Relaxed structures: Au2Pb with Fe on 8 of 16 Au sites

The cell and atoms relaxed within their starting symmetry. The learned potential PET-MAD chose the sites of any additives.

The crystal (Au8Fe8Pb8), relaxed in r2SCAN:
{"group": "Pc", "cell": {"a": 11.089, "b": 7.662, "c": 5.488, "beta": 90.04}, "sites": [["Au", "2a", 0.2357, 0.2266, 0.5007], ["Au", "2a", 0.375, 0.4986, 0.248], ["Au", "2a", 0.5143, 0.2266, 0.4997], ["Au", "2a", 0.875, 0.5, 0.2505], ["Fe", "2a", 0.0969, 0.0001, 0.7509], ["Fe", "2a", 0.6531, 0, 0.2498], ["Fe", "2a", 0.7583, 0.2347, 0.5001], ["Fe", "2a", 0.9917, 0.2347, 0.5008], ["Pb", "2a", 0.1217, 0.3662, 0.0011], ["Pb", "2a", 0.375, 0.1262, 0.9982], ["Pb", "2a", 0.6283, 0.3662, 0.9997], ["Pb", "2a", 0.875, 0.1213, 0.0005]]}
